Relaxed structures: P21/c La2SiO5(010) on P212121 BaSiO3(001)

2 cells of La2SiO5(010) on 5 of BaSiO3(001), with [001] along [110]; the film is strained by +4.9% and −1.5% in the plane and −1.7% along its normal. The learned potential PET-MAD placed the film on the substrate, for up to three pairs of terminations. DFT then relaxed up to 6 Å on each side of the interface, with the rest of the substrate held and the rest of the film rigid, and the same atoms of each slab alone.

The interface (30 Ba, 40 La, 190 O and 50 Si atoms), relaxed in r2SCAN+rVV10:
310
Lattice="4.5694 5.5765 0 -13.7083 11.153 0 0 0 50.4" pbc="T T F"
O -1.097 2.272 7.129
O -5.666 7.848 7.129
O -1.097 7.848 7.129
O -10.235 13.425 7.129
O -5.666 13.425 7.129
Ba -3.311 3.793 7.42
Ba 1.258 3.793 7.42
Ba -7.881 9.37 7.42
Ba -3.311 9.37 7.42
Ba -7.881 14.946 7.42
O -5.672 5.154 7.916
O -1.102 5.154 7.916
O 3.467 5.154 7.916
O -10.241 10.731 7.916
O -5.672 10.731 7.916
Si -0.798 1.128 8.186
Si -5.368 6.704 8.186
Si -0.798 6.704 8.186
Si -9.937 12.281 8.186
Si -5.368 12.281 8.186
O 0.84 1.173 8.567
O -3.729 6.75 8.567
O 0.84 6.75 8.567
O -8.299 12.326 8.567
O -3.729 12.326 8.567
O -1.443 1.515 9.695
O -6.013 7.092 9.695
O -1.443 7.092 9.695
O -10.582 12.668 9.695
O -6.013 12.668 9.695
Si -7.636 7.233 10.014
Si -3.067 7.233 10.014
Si 1.502 7.233 10.014
Si -12.206 12.809 10.014
Si -7.636 12.809 10.014
O -3.364 3.227 10.203
O 1.205 3.227 10.203
O -7.934 8.804 10.203
O -3.364 8.803 10.203
O -7.934 14.38 10.203
Ba -1.025 4.535 10.87
Ba 3.545 4.535 10.87
Ba -10.164 10.111 10.87
Ba -5.594 10.111 10.87
Ba -1.025 10.111 10.87
O -3.41 6.241 11.219
O 1.159 6.241 11.219
O -12.549 11.817 11.219
O -7.98 11.817 11.219
O -3.41 11.817 11.219
O -1.158 3.43 13.253
O -10.297 9.006 13.253
O -5.727 9.006 13.253
O -1.158 9.006 13.253
O -10.297 14.583 13.253
Ba 1.054 1.756 13.576
Ba -8.085 7.333 13.576
Ba -3.515 7.333 13.576
Ba 1.054 7.333 13.576
Ba -8.085 12.909 13.576
O -5.74 6.024 14.164
O -1.171 6.024 14.164
O 3.398 6.024 14.164
O -10.31 11.601 14.164
O -5.74 11.601 14.164
Si -1.471 4.471 14.427
Si 3.098 4.471 14.427
Si -10.61 10.048 14.427
Si -6.041 10.048 14.427
Si -1.471 10.048 14.427
O -3.093 4.358 14.796
O 1.476 4.358 14.796
O -7.663 9.934 14.796
O -3.093 9.934 14.796
O -7.663 15.511 14.796
O -0.809 4.007 15.885
O -9.948 9.584 15.885
O -5.378 9.584 15.885
O -0.809 9.584 15.885
O -9.948 15.16 15.885
Si -3.756 3.893 16.254
Si 0.814 3.893 16.254
Si -8.325 9.47 16.254
Si -3.756 9.47 16.254
Si -8.325 15.046 16.254
O 1.114 2.341 16.517
O -8.025 7.917 16.517
O -3.456 7.917 16.517
O 1.114 7.917 16.517
O -8.025 13.494 16.517
Ba -1.231 1.032 17.105
Ba -5.8 6.609 17.105
Ba -1.231 6.609 17.105
Ba -10.369 12.185 17.105
Ba -5.8 12.185 17.105
O -3.443 4.935 17.428
O 1.127 4.935 17.428
O -12.581 10.512 17.428
O -8.012 10.512 17.428
O -3.443 10.512 17.428
O -0.916 2.244 19.422
O -5.723 7.698 19.475
O -1.269 7.7 19.48
O -5.833 13.155 19.456
O -10.273 13.298 19.639
Ba -7.974 9.283 19.728
Ba 1.25 3.755 19.765
Ba -3.118 4.042 19.816
Ba -3.232 9.48 19.771
Ba -7.932 14.913 19.781
O -10.299 10.628 20.147
O 3.265 5.278 20.228
O -5.437 5.151 20.329
O -5.731 10.53 20.351
Si -0.797 1.169 20.61
O -0.842 5.292 20.614
Si -5.444 12.085 20.58
Si -5.365 6.71 20.678
Si -9.988 12.101 20.673
Si -0.773 6.899 20.769
O -3.796 12.198 20.815
O -8.364 12.122 21.049
O 0.73 7.485 21.146
O -12.94 12.075 21.125
O -3.842 7.173 21.192
O -1.445 1.838 21.979
O -6.181 6.984 22.098
O -6.03 12.533 22.06
O -1.527 7.26 22.21
O -10.64 12.364 22.188
Si -7.833 7.062 22.345
Si -7.633 12.664 22.434
O -8.101 8.639 22.483
Si 1.585 7.279 22.577
Si -12.267 12.482 22.618
Si -3.107 7.183 22.678
O -7.923 14.214 22.654
O 1.143 2.876 22.863
Ba 3.404 4.205 22.894
O 1.325 5.805 23.068
Ba -5.743 9.688 23.208
Ba -0.8 4.604 23.304
O -3.69 11.547 23.417
O -3.447 5.886 23.538
Ba -10.084 9.834 23.482
O -3.149 2.94 23.592
O -3.368 8.506 23.565
O -7.877 11.641 23.655
O -12.546 11.385 23.757
Ba -5.938 4.832 23.925
O -5.864 7.482 25.012
O 3.269 4.634 25.294
O -7.572 9.485 25.779
O -6.341 14.334 25.788
La -2.759 3.411 25.934
O -1.781 5.665 25.87
La -3.537 7.232 25.854
La -7.267 12.084 25.924
O 1.423 6.59 26.047
La -8.179 15.838 26.1
Si -6.59 8.261 26.225
O -4.52 5.03 26.297
Si 2.501 5.454 26.427
O -2.186 9.286 26.501
O -8.95 13.571 26.596
O -11.252 12.132 26.669
O -5.354 8.859 27.129
O 3.716 6.126 27.297
O -7.439 7.294 27.278
Si -0.86 9.755 27.364
O 1.699 4.443 27.476
Si -9.916 12.596 27.488
La -0.33 5.89 27.643
La -9.375 8.787 27.598
O -1.163 3.537 27.702
O -8.897 11.307 27.73
O -5.694 12.004 27.674
O 0.14 8.508 27.753
La -3.796 10.499 28.004
La 0.828 2.155 28.078
O -5.904 5.009 28.661
O -3.559 7.761 28.658
O -12.702 10.569 28.677
O -10.396 13.27 28.878
La -6.066 7.704 29.431
O -6.483 14.194 29.546
La -2.642 3.159 29.568
La 3.062 4.942 29.552
O -1.938 5.803 29.577
O 1.178 6.436 29.628
O -7.952 9.213 29.569
La -7.205 11.564 29.562
O -0.665 1.628 30.019
Si -2.995 6.993 29.954
O -5.24 10.003 29.992
Si -7.56 15.358 29.955
O -3.197 11.558 30.244
O 1.367 3.214 30.267
O -4.264 6.411 30.813
O -8.833 14.776 30.813
Si 0.122 2.572 31.098
O -2.221 7.969 31.054
O -11.36 10.758 31.054
Si -4.447 10.937 31.098
O 0.502 8.776 31.449
O -8.636 11.565 31.449
O -0.952 3.741 31.481
La -0.29 6.408 31.456
La -9.429 9.196 31.456
O -5.521 12.105 31.481
La -1.38 10.278 31.609
La -10.519 13.066 31.609
O 2.967 4.589 32.348
O -6.172 7.377 32.348
O 0.679 1.807 32.396
O -3.89 10.171 32.396
La -3.667 7.49 33.128
La -8.236 15.855 33.128
La -2.573 3.616 33.282
O -1.784 5.99 33.289
O 1.335 6.529 33.255
O -7.804 9.317 33.255
La -7.142 11.981 33.282
O -6.354 14.355 33.289
Si 2.406 5.358 33.642
Si -6.733 8.146 33.642
O -4.504 5.181 33.682
O -9.073 13.546 33.682
O -1.975 9.194 33.921
O -11.113 11.982 33.921
O 3.653 5.975 34.506
O -5.486 8.764 34.506
O 1.607 4.417 34.744
O -7.532 7.205 34.744
Si -0.728 9.812 34.785
Si -9.867 12.601 34.785
O -1.111 3.605 35.132
La -0.32 5.976 35.142
La -9.459 8.765 35.142
O -5.681 11.97 35.132
O 0.345 8.643 35.169
O -8.794 11.432 35.169
La 0.774 2.1 35.296
La -3.795 10.464 35.296
O -3.572 7.789 36.029
O -12.711 10.577 36.029
O -5.859 5.002 36.081
O -10.428 13.366 36.081
La 3.056 4.891 36.818
La -6.083 7.679 36.818
O -1.94 5.853 36.947
O -6.51 14.218 36.947
La -2.603 3.188 36.971
O 1.172 6.393 36.982
O -7.966 9.181 36.982
La -7.172 11.552 36.971
Si -3.014 7.024 37.327
Si -7.583 15.389 37.327
O -0.673 1.628 37.372
O -5.242 9.993 37.372
O 1.371 3.189 37.613
O -3.198 11.554 37.613
O -4.262 6.393 38.172
O -8.832 14.758 38.172
O -2.228 7.949 38.424
O -11.367 10.737 38.424
Si 0.097 2.616 38.459
Si -4.472 10.981 38.459
O 0.506 8.742 38.839
O -8.633 11.53 38.839
O -0.981 3.765 38.872
La -0.244 6.408 38.858
La -9.382 9.196 38.858
La -1.37 10.213 38.941
O -5.551 12.13 38.872
La -10.509 13.002 38.941
O 0.696 1.849 39.735
O 2.953 4.587 39.719
O -6.186 7.375 39.719
O -3.873 10.214 39.735
La -3.703 7.395 40.411
La -8.272 15.759 40.411
O 1.451 6.645 40.678
O -7.688 9.434 40.678
O -1.696 5.988 40.77
O -6.266 14.353 40.77
La -2.638 3.576 40.882
La -7.207 11.941 40.882
Si 2.505 5.418 41.037
Si -6.633 8.206 41.037
O -4.596 5.069 41.142
O -2.039 9.018 41.105
O -11.178 11.806 41.105
O -9.166 13.433 41.142
O 3.87 5.945 41.762
O -5.269 8.733 41.762
O 1.576 4.555 42.06
O -7.563 7.343 42.06
Si -0.903 9.616 42.146
Si -10.042 12.404 42.146
La 0.758 2.312 42.193
La -3.812 10.677 42.193
O -1.027 3.817 42.538
La -0.257 5.982 42.513
O 0.139 8.436 42.534
La -9.396 8.77 42.513
O -8.999 11.224 42.534
O -5.596 12.182 42.538
O -1.776 10.332 43.273
O -10.915 13.12 43.273

The strained slab of P21/c La2SiO5(010) alone (40 La, 100 O and 20 Si atoms), relaxed in r2SCAN+rVV10:
160
Lattice="4.5694 5.5765 0 -13.7083 11.153 0 0 0 32" pbc="T T F"
O 3.464 4.867 6.921
O -5.675 7.655 6.921
La -2.643 3.625 7.725
O -1.866 5.812 7.696
O 1.548 6.759 7.676
O -7.591 9.547 7.676
La -7.212 11.99 7.725
O -6.435 14.177 7.696
La -3.648 7.301 8.01
La -8.217 15.666 8.01
Si 2.588 5.57 8.058
Si -6.551 8.358 8.058
O -4.462 5.052 8.166
O -9.031 13.417 8.167
O -2.188 9.253 8.445
O -11.327 12.042 8.445
O 1.713 4.529 9.055
O 3.724 6.163 9.105
O -7.426 7.318 9.055
O -5.415 8.951 9.105
Si -0.823 9.762 9.189
Si -9.962 12.551 9.19
La -0.239 6.013 9.338
La -9.378 8.802 9.338
O -1.164 3.623 9.439
O -5.734 11.988 9.439
O 0.223 8.529 9.549
O -8.916 11.317 9.549
La 0.825 2.202 9.814
La -3.744 10.567 9.814
O -5.844 5.009 10.512
O -3.581 7.751 10.466
O -12.72 10.54 10.466
O -10.413 13.373 10.513
La 3.06 4.959 11.266
O -1.91 5.829 11.336
La -6.078 7.747 11.266
O -6.479 14.194 11.336
La -2.632 3.189 11.355
O 1.18 6.439 11.382
O -7.959 9.227 11.382
La -7.201 11.554 11.355
O -0.66 1.654 11.786
Si -2.984 6.988 11.751
O -5.23 10.019 11.786
Si -7.553 15.353 11.751
O 1.378 3.212 12.039
O -3.192 11.577 12.039
O -4.258 6.42 12.6
O -8.828 14.785 12.6
O -2.216 7.979 12.841
O -11.354 10.767 12.841
Si 0.128 2.581 12.885
Si -4.442 10.946 12.885
La -0.285 6.417 13.243
O 0.507 8.786 13.235
La -9.424 9.205 13.243
O -8.631 11.574 13.235
O -0.946 3.75 13.268
O -5.516 12.114 13.268
La -1.375 10.287 13.396
La -10.514 13.076 13.396
O 2.972 4.598 14.135
O -6.167 7.386 14.135
O 0.684 1.816 14.183
O -3.885 10.181 14.183
La -3.662 7.499 14.915
La -8.231 15.864 14.915
O 1.34 6.538 15.042
O -7.799 9.326 15.042
La -2.567 3.625 15.069
O -1.779 5.999 15.076
La -7.137 11.99 15.069
O -6.349 14.364 15.076
Si 2.411 5.367 15.428
Si -6.728 8.155 15.428
O -4.498 5.19 15.469
O -9.068 13.555 15.469
O -1.969 9.203 15.707
O -11.108 11.992 15.707
O 3.658 5.984 16.293
O -5.481 8.773 16.293
O 1.612 4.426 16.531
O -7.527 7.214 16.531
Si -0.723 9.821 16.572
Si -9.861 12.61 16.572
O -1.106 3.615 16.918
La -0.315 5.986 16.928
La -9.454 8.774 16.928
O -5.676 11.979 16.918
O 0.35 8.653 16.956
O -8.788 11.441 16.956
La 0.78 2.109 17.082
La -3.79 10.474 17.082
O -3.567 7.798 17.816
O -12.706 10.586 17.816
O -5.853 5.011 17.867
O -10.423 13.376 17.867
La 3.061 4.9 18.605
La -6.077 7.688 18.605
O -1.935 5.862 18.734
O -6.504 14.227 18.734
La -2.597 3.197 18.758
O 1.178 6.402 18.769
O -7.961 9.191 18.769
La -7.167 11.562 18.758
Si -3.008 7.033 19.114
Si -7.578 15.398 19.114
O -0.667 1.637 19.158
O -5.237 10.002 19.158
O 1.376 3.198 19.4
O -3.193 11.563 19.4
O -4.257 6.402 19.959
O -8.827 14.767 19.959
Si 0.102 2.625 20.246
O -2.223 7.958 20.21
O -11.362 10.747 20.21
Si -4.467 10.99 20.246
La -0.238 6.417 20.645
O 0.511 8.751 20.626
La -9.377 9.205 20.645
O -8.627 11.539 20.626
O -0.976 3.775 20.659
La -1.365 10.223 20.728
O -5.545 12.139 20.659
La -10.503 13.011 20.728
O 0.701 1.859 21.522
O 2.958 4.596 21.506
O -6.181 7.384 21.506
O -3.868 10.223 21.522
La -3.697 7.404 22.198
La -8.267 15.769 22.198
O 1.456 6.655 22.465
O -7.683 9.443 22.465
O -1.691 5.997 22.557
O -6.26 14.362 22.557
La -2.633 3.586 22.669
La -7.202 11.95 22.669
Si 2.511 5.427 22.824
Si -6.628 8.216 22.824
O -4.591 5.078 22.928
O -2.034 9.027 22.891
O -11.173 11.815 22.891
O -9.161 13.443 22.928
O 3.875 5.954 23.549
O -5.264 8.742 23.549
O 1.581 4.564 23.847
O -7.557 7.352 23.847
Si -0.898 9.625 23.933
Si -10.037 12.413 23.933
La 0.763 2.322 23.98
La -3.807 10.686 23.98
O -1.022 3.826 24.325
La -0.251 5.991 24.299
O 0.145 8.445 24.32
La -9.39 8.779 24.299
O -8.994 11.233 24.32
O -5.591 12.191 24.325
O -1.771 10.341 25.06
O -10.91 13.13 25.06
